Relaxed structures from a DFT study of Ca on Cd's site at the intrinsic stacking fault on (111) in CdTe (F-43m)

They can include metastable forms and reference structures, such as a clean host or a free molecule. Learned potentials proposed many of the starting structures, and made any amorphous part.

A guest at one site (CaCd59Te60), relaxed in r2SCAN:
120
Lattice="13.9106 -8.0313 0 0 16.0625 0 0 0 18.9464" pbc="T T T"
Cd 4.636 0.003 0.003
Cd 9.289 -0.009 0.013
Cd 2.321 4.014 0.003
Cd 6.952 4.014 0.003
Cd 4.636 8.05 0.013
Cd 13.894 8.022 0.013
Te 11.588 -4.012 2.821
Te 4.636 0.006 2.842
Te 9.278 -0.003 2.846
Te 13.905 0.002 2.821
Te 2.323 4.013 2.842
Te 6.949 4.013 2.842
Te 11.595 4.02 2.821
Te 4.636 8.037 2.846
Te 9.278 8.033 2.821
Te 13.905 8.029 2.846
Te 2.319 12.042 2.821
Te 6.953 12.042 2.821
Cd 9.273 -5.354 3.767
Cd 13.903 -5.348 3.763
Cd 6.953 -1.347 3.763
Cd 11.597 -1.342 3.782
Cd 4.636 2.677 3.813
Cd 9.28 2.683 3.763
Cd 2.309 6.696 3.763
Cd 6.963 6.696 3.763
Cd 11.586 6.69 3.782
Cd -0.001 10.709 3.767
Cd 4.636 10.715 3.782
Cd 2.32 14.715 3.763
Te 9.273 -5.354 6.604
Te 13.891 -5.342 6.599
Te 6.953 -1.36 6.599
Te 11.592 -1.339 6.619
Te 9.291 2.69 6.599
Te 2.298 6.703 6.599
Te 6.974 6.703 6.599
Te 11.591 6.692 6.619
Te -0.001 10.708 6.604
Te 4.636 10.709 6.619
Te 2.319 14.702 6.599
Te 4.636 2.677 6.657
Cd 2.28 1.317 7.522
Cd 6.993 1.317 7.522
Cd 4.636 5.398 7.522
Cd 9.274 -2.681 7.56
Cd 13.907 -2.675 7.577
Cd 11.596 1.34 7.56
Cd 13.909 5.35 7.56
Cd 9.276 5.356 7.577
Cd 2.315 9.373 7.561
Cd 6.958 9.373 7.56
Cd 11.587 9.371 7.56
Cd 4.636 13.383 7.577
Te 4.636 -2.664 10.42
Te 9.306 -2.702 10.404
Te 2.159 1.247 10.35
Te 7.113 1.247 10.351
Te 11.63 1.323 10.404
Te 0.01 5.348 10.42
Te 9.262 5.348 10.42
Te 13.877 5.329 10.404
Te 4.636 5.537 10.351
Te 2.312 9.411 10.404
Te 6.96 9.411 10.404
Te 11.553 9.354 10.404
Ca 4.636 2.677 11.315
Cd 9.273 -5.354 11.381
Cd 13.847 -5.364 11.366
Cd 6.994 -1.388 11.366
Cd 11.602 -1.345 11.365
Cd 9.336 2.667 11.366
Cd 11.581 6.687 11.364
Cd 2.295 6.752 11.366
Cd 6.977 6.752 11.366
Cd -0.001 10.709 11.381
Cd 4.636 10.721 11.364
Cd 2.278 14.675 11.366
Te 9.273 -5.354 14.219
Te 2.315 -1.338 14.21
Te 6.957 -1.338 14.21
Te 11.593 -1.339 14.208
Te -0.001 2.675 14.21
Te 9.274 2.675 14.21
Te 2.319 6.695 14.21
Te 6.953 6.695 14.21
Te 11.59 6.692 14.208
Te -0.001 10.708 14.219
Te 4.636 10.71 14.208
Te 4.636 2.677 14.346
Cd 11.593 -6.694 15.156
Cd 4.636 -2.676 15.153
Cd 9.274 -2.675 15.156
Cd 2.299 1.328 15.197
Cd 6.973 1.328 15.197
Cd 11.59 1.337 15.156
Cd 0 5.354 15.153
Cd 4.636 5.376 15.197
Cd 9.272 5.354 15.153
Cd 2.32 9.37 15.156
Cd 6.952 9.37 15.156
Cd -0.001 13.388 15.156
Te 4.636 -2.671 17.992
Te 9.275 -2.676 17.994
Te 2.303 1.33 18.029
Te 6.97 1.33 18.029
Te 11.592 1.336 17.994
Te 0.005 5.351 17.992
Te 4.636 5.372 18.029
Te 9.268 5.351 17.992
Te 13.908 5.355 17.993
Te 2.319 9.372 17.993
Te 6.953 9.372 17.994
Te 11.591 9.368 17.993
Cd 6.954 -4.013 18.93
Cd 11.594 -4.016 18.93
Cd 11.589 4.015 18.93
Cd 0.001 8.03 18.93
Cd 9.271 8.03 18.93
Cd 2.318 12.049 18.93

A guest at one site (CaCd59Te60), relaxed in r2SCAN:
120
Lattice="13.9106 -8.0313 0 0 16.0625 0 0 0 18.9464" pbc="T T T"
Te 6.948 -4.011 2.834
Te 11.562 -3.998 2.795
Te 0.003 0.002 2.83
Te 4.633 0.002 2.83
Te 9.266 0.004 2.833
Te 2.318 4.012 2.83
Te 6.985 4.033 2.795
Te 11.598 4.021 2.834
Te 0 8.024 2.834
Te 4.636 8.024 2.834
Te 9.28 8.035 2.834
Te 2.318 12.012 2.794
Cd 13.874 -5.333 3.727
Cd 4.672 2.698 3.726
Cd 2.318 14.682 3.726
Cd 9.267 -5.351 3.771
Cd 6.949 -1.335 3.783
Cd 11.585 -1.335 3.771
Cd 9.279 2.681 3.771
Cd 2.318 6.686 3.784
Cd 6.961 6.696 3.771
Cd 11.597 6.697 3.784
Cd -0.001 10.702 3.771
Cd 4.636 10.702 3.771
Te 13.771 -5.273 6.554
Te 6.943 -1.331 6.625
Te 11.559 -1.318 6.609
Te 13.908 2.638 6.609
Te 9.308 2.695 6.609
Te 4.779 2.76 6.553
Te 2.318 6.68 6.625
Te 6.987 6.714 6.609
Te 11.602 6.7 6.625
Te 4.639 10.67 6.609
Te 9.24 10.726 6.609
Te 2.317 14.559 6.552
Cd 9.26 -2.669 7.573
Cd 13.871 -2.635 7.565
Ca 2.32 1.337 7.571
Cd 11.592 1.338 7.579
Cd 7.011 1.352 7.565
Cd 13.891 5.299 7.565
Cd 4.675 5.398 7.565
Cd 9.286 5.362 7.573
Cd 2.319 9.355 7.573
Cd 6.956 9.37 7.579
Cd 11.537 9.383 7.565
Cd 4.654 13.331 7.565
Te 11.591 -6.689 10.411
Te 9.274 -2.677 10.416
Te 13.907 -2.678 10.411
Te 6.955 1.342 10.411
Te 11.591 1.339 10.418
Te 4.639 5.353 10.411
Te 9.272 5.354 10.416
Te 2.318 9.371 10.416
Te 6.954 9.37 10.418
Te 0.002 13.384 10.411
Te 4.633 13.384 10.411
Te 2.317 1.339 10.588
Cd 13.882 -5.338 11.417
Cd 6.954 -1.338 11.357
Cd 11.594 -1.338 11.365
Cd 4.663 2.693 11.415
Cd 9.272 2.675 11.365
Cd 13.909 2.679 11.365
Cd 2.318 6.692 11.356
Cd 6.952 6.693 11.365
Cd 11.593 6.693 11.356
Cd 4.637 10.71 11.365
Cd 9.274 10.707 11.365
Cd 2.318 14.694 11.415
Te 9.27 -5.353 14.208
Te 13.895 -5.345 14.25
Te 6.95 -1.336 14.2
Te 11.589 -1.336 14.209
Te 4.652 2.686 14.249
Te 9.277 2.678 14.208
Te 13.909 2.674 14.209
Te 2.318 6.687 14.2
Te 6.957 6.696 14.209
Te 11.596 6.696 14.2
Te 4.637 10.705 14.209
Te 2.318 14.707 14.249
Cd 9.267 -2.673 15.143
Cd 2.318 1.339 15.144
Cd 9.28 5.358 15.143
Cd 2.318 9.363 15.143
Cd 13.908 -2.661 15.166
Cd 6.969 1.333 15.165
Cd 11.592 1.339 15.157
Cd 13.898 5.345 15.165
Cd 4.639 5.369 15.165
Cd 6.955 9.37 15.157
Cd 11.577 9.364 15.166
Cd 4.649 13.377 15.166
Te 4.641 -2.678 17.999
Te 9.261 -2.67 17.981
Te 2.318 1.339 17.99
Te 6.958 1.336 17.999
Te 11.592 1.339 17.997
Te 0.001 5.359 17.999
Te 4.635 5.359 17.999
Te 9.285 5.361 17.98
Te 13.906 5.354 17.999
Te 2.318 9.356 17.98
Te 6.955 9.37 17.997
Te 11.588 9.367 17.999
Cd 6.956 -4.017 18.944
Cd 11.58 -4.008 18.907
Cd 0.002 0.002 18.939
Cd 4.634 0.002 18.939
Cd 9.275 0 18.943
Cd 2.318 4.013 18.939
Cd 6.967 4.023 18.907
Cd 11.59 4.014 18.943
Cd -0.001 8.034 18.943
Cd 4.637 8.034 18.943
Cd 9.271 8.031 18.943
Cd 2.318 12.033 18.907

A guest at one site (CaCd59Te60), relaxed in r2SCAN:
120
Lattice="13.9106 -8.0313 0 0 16.0625 0 0 0 18.9464" pbc="T T T"
Cd 4.651 -0.009 0.04
Cd 2.317 4.034 0.04
Cd 13.894 8.023 0.04
Te 6.957 -4.017 2.831
Te 11.596 -4.019 2.832
Te 9.275 -0.001 2.831
Te 13.909 0.004 2.831
Te 6.948 4.013 2.832
Te 11.588 4.014 2.831
Te 4.636 8.035 2.831
Te 9.269 8.03 2.831
Te 2.317 12.054 2.832
Te 4.648 -0.007 2.87
Te 2.317 4.031 2.87
Te 13.896 8.024 2.87
Cd 9.275 -5.355 3.771
Cd 2.317 -1.337 3.793
Cd 6.971 -1.348 3.788
Cd 11.593 -1.341 3.771
Cd 0 2.677 3.793
Cd 4.634 2.677 3.793
Cd 9.269 2.676 3.771
Cd 2.317 6.712 3.788
Cd 6.952 6.691 3.771
Cd 11.574 6.683 3.788
Cd 0 10.712 3.771
Cd 4.635 10.712 3.771
Te 9.271 -5.352 6.609
Te 2.317 -1.334 6.634
Te 6.964 -1.344 6.62
Te 11.588 -1.338 6.609
Te 0.002 2.675 6.634
Te 4.632 2.675 6.634
Te 9.274 2.679 6.609
Te 2.317 6.705 6.62
Te 6.956 6.694 6.609
Te 11.581 6.687 6.62
Te -0.001 10.706 6.609
Te 4.635 10.706 6.609
Cd 4.642 -2.682 7.553
Cd 9.28 -2.681 7.572
Cd 13.908 -2.669 7.553
Cd 2.317 1.339 7.605
Cd 6.961 1.336 7.553
Cd 11.591 1.339 7.558
Cd 13.903 5.35 7.553
Cd 4.637 5.362 7.553
Cd 9.265 5.35 7.572
Cd 2.317 9.378 7.572
Cd 6.954 9.37 7.558
Cd 11.584 9.367 7.553
Te 4.656 -2.686 10.394
Te 9.278 -2.68 10.413
Te 6.972 1.326 10.394
Te 11.591 1.339 10.4
Te 13.889 5.345 10.393
Te 0.001 5.377 10.394
Te 4.633 5.377 10.393
Te 9.266 5.351 10.413
Te 2.317 9.377 10.413
Te 6.954 9.37 10.4
Te 11.573 9.357 10.394
Te 2.317 1.339 10.455
Cd 13.871 -5.332 11.318
Cd 4.674 2.7 11.318
Cd 2.317 14.68 11.318
Cd 6.961 -1.342 11.366
Cd 11.592 -1.333 11.359
Cd 9.276 2.674 11.359
Cd 13.904 2.676 11.359
Cd 2.317 6.701 11.366
Cd 6.953 6.698 11.359
Cd 11.584 6.689 11.366
Cd 4.64 10.707 11.359
Cd 9.269 10.705 11.359
Te 13.747 -5.26 14.146
Te 4.797 2.771 14.146
Te 2.317 14.538 14.146
Te 6.947 -1.334 14.21
Te 11.56 -1.313 14.201
Te 13.903 2.639 14.201
Te 9.308 2.692 14.201
Te 2.317 6.685 14.21
Te 6.984 6.718 14.201
Te 11.597 6.697 14.21
Te 4.641 10.67 14.201
Te 9.236 10.722 14.201
Ca 2.317 1.339 15.094
Cd 9.264 -2.672 15.156
Cd 13.875 -2.625 15.157
Cd 7.016 1.342 15.157
Cd 11.59 1.339 15.171
Cd 13.881 5.299 15.158
Cd 4.67 5.406 15.158
Cd 9.28 5.359 15.156
Cd 2.317 9.361 15.156
Cd 6.953 9.37 15.171
Cd 11.529 9.374 15.157
Cd 4.663 13.331 15.157
Te 4.639 -2.674 17.997
Te 9.275 -2.678 17.995
Te 6.953 1.335 17.997
Te 11.591 1.339 18.004
Te 0.002 5.356 17.997
Te 4.631 5.356 17.997
Te 9.269 5.353 17.995
Te 13.906 5.357 17.997
Te 2.317 9.373 17.995
Te 6.954 9.37 18.004
Te 11.591 9.366 17.997
Te 2.317 1.339 18.127
Cd 6.955 -4.013 18.941
Cd 11.594 -4.017 18.938
Cd 9.271 -0.002 18.94
Cd 6.95 4.014 18.938
Cd 11.589 4.018 18.94
Cd 0.001 8.032 18.94
Cd 4.633 8.032 18.941
Cd 9.273 8.029 18.94
Cd 2.317 12.051 18.938

A guest at one site (CaCd59Te60), relaxed in r2SCAN:
120
Lattice="13.9106 -8.0313 0 0 16.0625 0 0 0 18.9464" pbc="T T T"
Te 11.559 -3.999 2.826
Te 4.637 -0.163 2.766
Te 0.008 0.005 2.835
Te 9.265 0.005 2.834
Te 13.88 0.021 2.826
Te 11.624 4.032 2.826
Te 2.176 4.098 2.766
Te 7.096 4.097 2.766
Te 4.636 8.022 2.835
Te 9.303 8.052 2.827
Te 2.316 12.011 2.826
Te 6.958 12.011 2.826
Cd 9.273 -5.354 3.788
Cd 13.856 -5.347 3.775
Cd 6.976 -1.388 3.775
Cd 11.58 -1.332 3.783
Ca 4.636 2.678 3.778
Cd 9.327 2.684 3.775
Cd 2.285 6.736 3.775
Cd 6.988 6.736 3.775
Cd 11.603 6.699 3.784
Cd 0 10.709 3.788
Cd 4.637 10.696 3.783
Cd 2.298 14.674 3.775
Te 9.273 -5.354 6.623
Te 2.318 -1.337 6.617
Te 6.956 -1.337 6.617
Te 11.592 -1.338 6.621
Te 0.001 2.676 6.617
Te 9.272 2.676 6.617
Te 2.32 6.693 6.617
Te 6.953 6.692 6.617
Te 11.592 6.693 6.622
Te 0 10.709 6.623
Te 4.637 10.708 6.622
Te 4.637 2.677 6.795
Cd 11.593 -6.69 7.567
Cd 4.637 -2.676 7.568
Cd 9.271 -2.677 7.567
Cd 2.292 1.324 7.621
Cd 6.982 1.323 7.621
Cd 11.591 1.341 7.567
Cd 0.001 5.354 7.568
Cd 4.637 5.385 7.621
Cd 9.272 5.354 7.568
Cd 2.317 9.368 7.567
Cd 6.956 9.368 7.567
Cd 0.003 13.386 7.567
Te 11.59 -6.691 10.41
Te 4.637 -2.678 10.413
Te 9.273 -2.68 10.41
Te 11.595 1.341 10.41
Te 0 5.355 10.412
Te 9.275 5.355 10.413
Te 2.316 9.371 10.41
Te 6.959 9.371 10.41
Te 0.001 13.382 10.41
Te 2.303 1.33 10.454
Te 6.971 1.33 10.453
Te 4.637 5.372 10.453
Cd 9.274 -5.354 11.365
Cd 13.897 -5.349 11.376
Cd 6.958 -1.353 11.375
Cd 11.589 -1.337 11.352
Cd 4.637 2.677 11.352
Cd 9.288 2.682 11.376
Cd 2.307 6.702 11.376
Cd 6.967 6.702 11.376
Cd 11.596 6.695 11.353
Cd 0 10.708 11.365
Cd 4.637 10.705 11.353
Cd 2.316 14.709 11.376
Te 9.274 -5.354 14.209
Te 13.908 -5.35 14.214
Te 6.954 -1.342 14.214
Te 11.577 -1.33 14.194
Te 4.637 2.677 14.202
Te 9.276 2.681 14.214
Te 2.314 6.693 14.214
Te 6.96 6.693 14.214
Te 11.607 6.702 14.195
Te 0 10.709 14.208
Te 4.637 10.691 14.195
Te 2.32 14.72 14.214
Cd 13.893 -2.666 15.13
Cd 2.32 1.34 15.149
Cd 6.954 1.34 15.149
Cd 4.637 5.353 15.149
Cd 9.292 5.365 15.13
Cd 4.637 13.365 15.13
Cd 11.592 -6.69 15.156
Cd 9.272 -2.678 15.156
Cd 11.593 1.341 15.156
Cd 2.316 9.369 15.156
Cd 6.958 9.369 15.156
Cd 0.002 13.384 15.156
Te 11.598 -6.688 17.994
Te 9.266 -2.673 17.993
Te 13.878 -2.658 17.962
Te 2.321 1.341 17.988
Te 6.952 1.341 17.987
Te 11.585 1.343 17.993
Te 4.637 5.351 17.988
Te 9.305 5.373 17.962
Te 2.318 9.362 17.994
Te 6.955 9.362 17.994
Te 4.637 13.349 17.962
Te 0.007 13.389 17.994
Cd 11.584 -4.013 18.935
Cd 0.005 0.004 18.941
Cd 4.637 -0.04 18.886
Cd 9.268 0.004 18.941
Cd 13.904 0.006 18.935
Cd 2.283 4.036 18.885
Cd 6.99 4.036 18.886
Cd 11.599 4.019 18.936
Cd 4.637 8.025 18.941
Cd 9.28 8.037 18.936
Cd 2.317 12.039 18.936
Cd 6.956 12.039 18.936

A guest at one site (CaCd59Te60), relaxed in r2SCAN:
120
Lattice="13.9106 -8.0313 0 0 16.0625 0 0 0 18.9464" pbc="T T T"
Cd 9.272 0 0.006
Cd 4.635 8.031 0.006
Te 6.956 -4.017 2.833
Te 11.594 -4.015 2.831
Te 4.635 -0.003 2.831
Te 9.273 0 2.84
Te 2.314 4.016 2.831
Te 6.952 4.014 2.833
Te 11.589 4.018 2.831
Te -0.001 8.034 2.833
Te 4.636 8.031 2.84
Te 9.273 8.029 2.831
Te 2.319 12.049 2.831
Te -0.001 0 3.014
Cd 9.275 -5.356 3.776
Cd 2.344 -1.354 3.833
Cd 6.952 -1.339 3.776
Cd 11.593 -1.34 3.776
Cd -0.001 2.708 3.833
Cd 4.633 2.675 3.776
Cd 9.273 2.679 3.776
Cd 2.315 6.692 3.776
Cd 6.956 6.691 3.776
Cd 11.565 6.678 3.832
Cd -0.001 10.712 3.776
Cd 4.636 10.711 3.776
Te 9.274 -5.355 6.616
Te 6.955 -1.342 6.614
Te 11.593 -1.336 6.614
Te 4.635 2.676 6.616
Te 9.269 2.678 6.614
Te 2.315 6.695 6.614
Te 6.953 6.689 6.614
Te -0.001 10.71 6.616
Te 4.639 10.709 6.614
Te 2.335 -1.349 6.662
Te -0.001 2.697 6.661
Te 11.574 6.683 6.661
Cd 11.589 -6.691 7.575
Cd 4.655 -2.688 7.589
Cd 9.276 -2.675 7.559
Cd 2.32 1.34 7.575
Cd 6.955 1.334 7.559
Cd 11.587 1.34 7.559
Cd 9.254 5.344 7.589
Cd -0.001 5.376 7.589
Cd 4.632 5.357 7.559
Cd 2.321 9.372 7.559
Cd 6.954 9.366 7.559
Cd -0.001 13.383 7.575
Te 11.589 -6.691 10.419
Te 4.642 -2.681 10.427
Te 9.273 -2.669 10.401
Te 2.32 1.34 10.418
Te 6.961 1.335 10.401
Te 11.584 1.335 10.401
Te -0.001 5.361 10.427
Te 4.636 5.362 10.401
Te 9.267 5.351 10.427
Te 2.324 9.366 10.401
Te 6.947 9.366 10.401
Te -0.001 13.383 10.419
Cd 9.261 -5.347 11.335
Cd 4.647 2.684 11.335
Cd -0.001 10.695 11.335
Cd 2.32 -1.34 11.362
Cd 6.958 -1.336 11.366
Cd 11.587 -1.336 11.366
Cd -0.001 2.68 11.362
Cd 9.273 2.673 11.366
Cd 2.321 6.695 11.366
Cd 6.951 6.695 11.366
Cd 11.589 6.691 11.362
Cd 4.636 10.704 11.366
Te 9.241 -5.336 14.172
Te 2.314 -1.336 14.205
Te 6.948 -1.333 14.208
Te 11.589 -1.347 14.207
Te -0.001 2.673 14.205
Te 4.668 2.695 14.172
Te 9.281 2.68 14.207
Te 2.319 6.684 14.208
Te 6.96 6.699 14.207
Te 11.595 6.695 14.205
Te -0.001 10.672 14.172
Te 4.628 10.711 14.207
Cd 11.555 -6.672 15.103
Cd 9.266 -2.673 15.15
Cd 6.962 1.342 15.15
Cd 2.354 1.36 15.103
Cd 4.643 5.359 15.15
Cd 2.318 9.361 15.15
Cd -0.001 13.343 15.103
Cd 4.631 -2.674 15.154
Cd 11.591 1.33 15.15
Cd -0.001 5.349 15.154
Cd 9.277 5.357 15.154
Cd 6.947 9.374 15.15
Te 11.449 -6.61 17.929
Te 2.46 1.421 17.929
Te -0.001 13.221 17.929
Te 4.628 -2.673 17.995
Te 9.243 -2.656 17.988
Te 11.587 1.303 17.988
Te 6.987 1.354 17.987
Te -0.001 5.346 17.995
Te 4.665 5.375 17.988
Te 9.28 5.358 17.995
Te 2.32 9.334 17.988
Te 6.921 9.385 17.988
Cd 6.944 -4.01 18.943
Cd 11.559 -3.972 18.937
Ca -0.001 0 18.941
Cd 4.69 0.006 18.937
Cd 6.965 4.022 18.943
Cd 11.569 3.966 18.937
Cd 2.35 4.059 18.937
Cd -0.001 8.019 18.943
Cd 9.219 8.037 18.937
Cd 2.339 11.997 18.937
